Relaxed surfaces of Ca5P8 (C2/m)

Miller indices refer to the conventional cell with roughly a = 6.9 Å, b = 11.9 Å, c = 7.5 Å, beta = 108.2°. A slab's termination, or an adsorbate's site, needn't be the most stable one. Unless it was free, the lattice is the bulk crystal's, which may come from another functional.

A (131) slab (20 Ca and 32 P atoms), relaxed in r2SCAN:
52
Lattice="9.3405 0 0 4.309 10.8425 0 0 0 24.9318" pbc="T T F"
P 3.741 1.605 7.978
P 5.801 7.138 7.954
P 9.619 9.096 8
P 8.931 0.009 8.147
P 5.318 0.295 8.126
Ca 10.209 2.598 8.146
Ca 8.407 6.191 8.112
P 7.395 3.289 8.165
Ca 4.749 4.522 8.211
Ca 6.7 9.74 8.22
P 11.184 5.291 8.291
Ca 12.469 8.005 8.251
P 7.316 1.26 8.779
P 10.624 5.015 10.37
Ca 5.993 7.186 10.849
P 6.636 0.938 10.857
P 8.917 6.221 10.942
Ca 3.812 1.813 11.031
P 10.434 2.941 10.973
Ca 9.826 9.023 11.044
Ca 4.303 10.813 11.01
Ca 7.584 3.658 11.076
P 4.699 4.594 11.111
P 3.167 7.929 11.156
P 7.033 9.922 11.192
P 3.013 5.845 11.673
P 6.432 9.616 13.258
P 2.412 5.539 13.74
P 0.437 0.025 13.82
P 6.278 7.532 13.776
Ca 6.893 0.961 13.856
Ca 1.324 2.805 13.9
Ca 5.142 4.648 13.922
Ca 8.96 6.438 13.887
P 4.042 1.677 13.959
P 9.868 9.24 13.99
P 7.841 3.68 14.075
Ca 3.452 8.275 14.083
P 8.161 10.446 14.562
P 7.161 3.359 16.152
P 7.602 10.17 16.641
Ca 0.387 0.097 16.721
Ca 2.745 5.722 16.712
Ca 6.316 7.456 16.681
P 7.082 1.33 16.766
Ca 4.267 2.021 16.786
P 9.158 4.324 16.805
P 5.546 4.61 16.785
Ca 10.379 9.27 16.819
P 9.167 6.365 16.932
P 1.395 3.013 16.954
P 3.644 8.323 16.978

A (10-1) slab (20 Ca and 32 P atoms), relaxed in r2SCAN:
52
Lattice="8.4559 0 0 0 11.901 0 0 0 25.0286" pbc="T T F"
P 2.094 5.951 7.946
P 6.242 1.857 8.024
P 6.242 10.044 8.024
P 5.36 0 8.142
Ca 0.116 3.999 8.115
Ca 0.116 7.902 8.115
P 2.231 1.814 8.2
Ca 4.133 4.04 8.234
Ca 4.133 7.861 8.234
P 2.231 10.087 8.2
Ca 0.035 0 8.321
P 6.425 5.951 8.317
P 3.166 0 8.843
P 7.053 5.951 10.379
P 3.888 0 10.905
Ca 1.918 5.951 10.858
P 8.083 4.133 10.97
P 8.083 7.768 10.97
Ca 6.086 1.978 11.088
Ca 1.867 2.11 11.055
Ca 1.867 9.791 11.055
Ca 6.086 9.923 11.088
P 4.133 4.119 11.151
P 4.133 7.782 11.151
P 8.263 0 11.265
P 5.151 5.951 11.702
P 0.456 0 13.327
P 5.799 5.951 13.763
P 1.473 1.832 13.878
Ca 7.977 3.973 13.941
Ca 7.977 7.928 13.941
P 1.473 10.069 13.878
Ca 3.74 3.84 13.974
Ca 3.74 8.061 13.974
P 5.98 1.818 14.058
P 1.719 5.951 14.124
P 5.98 10.083 14.058
Ca 3.689 0 14.17
P 7.01 0 14.65
P 2.441 5.951 16.186
P 7.638 0 16.712
Ca 5.572 5.951 16.707
Ca 1.474 1.91 16.794
P 3.376 4.136 16.829
P 3.376 7.765 16.829
Ca 1.474 9.991 16.794
Ca 5.491 1.952 16.914
P 0.247 5.951 16.886
Ca 5.491 9.949 16.914
P 7.821 4.094 17.005
P 7.821 7.807 17.005
P 3.513 0 17.083

A (010) slab (10 Ca and 16 P atoms), relaxed in r2SCAN:
26
Lattice="6.9111 0 0 -2.3378 7.1124 0 0 0 25.135" pbc="T T F"
Ca 0 0 7.729
P 4.727 1.826 7.706
P -0.154 5.287 7.706
Ca 2.287 3.556 7.89
Ca 3.456 0 9.508
P 5.701 2.403 9.525
P -1.128 4.71 9.525
P 0.905 1.842 9.636
P 3.668 5.27 9.636
P 4.682 1.844 11.371
P -0.108 5.268 11.371
Ca 2.287 3.556 11.64
Ca 0 0 11.735
Ca 3.456 0 13.4
Ca -1.169 3.556 13.495
P 1.226 1.844 13.764
P 3.347 5.268 13.764
P 4.361 1.842 15.499
P 0.213 5.27 15.499
Ca 0 0 15.626
P 2.245 2.403 15.61
P 2.328 4.71 15.61
Ca -1.169 3.556 17.245
Ca 3.456 0 17.406
P 1.272 1.826 17.429
P 3.302 5.287 17.429

A (11-2) slab (15 Ca and 24 P atoms), relaxed in r2SCAN:
39
Lattice="6.8811 0 0 -1.1138 12.2155 0 0 0 24.7889" pbc="T T F"
P 5.611 5.898 7.558
Ca 6.566 3.136 7.931
P 1.239 0.703 8.102
P 4.618 7.676 8.158
Ca 1.12 10.139 8.46
P 2.506 7.566 8.56
Ca 3.52 4.921 9.147
P 4.369 2.143 9.284
P 5.651 9.041 9.548
P 2.274 1.795 9.618
Ca 4.71 11.862 9.624
Ca 0.131 6.451 9.962
P 1.231 3.604 10.253
P 2.26 10.931 10.963
Ca 3.436 8.163 11.223
P 2.309 0.528 11.565
P 4.764 5.586 11.702
Ca 5.761 2.817 11.85
P 0.236 0.203 12.113
Ca 0.06 9.718 12.394
P 0.998 7.017 12.676
Ca 2.354 4.403 12.939
P 3.351 1.634 13.087
P 5.806 6.692 13.224
Ca 3.565 11.273 13.566
P 4.742 8.505 13.825
P 0.003 3.616 14.536
Ca 1.103 0.77 14.827
P 5.841 5.425 15.17
Ca 2.292 7.574 15.164
P 1.35 10.395 15.241
P 3.746 5.078 15.505
Ca 4.595 2.3 15.641
P 4.496 11.869 16.229
Ca 5.882 9.297 16.329
P 2.384 11.76 16.63
P -0.005 6.518 16.687
Ca 1.549 4.085 16.858
P 2.505 1.322 17.231
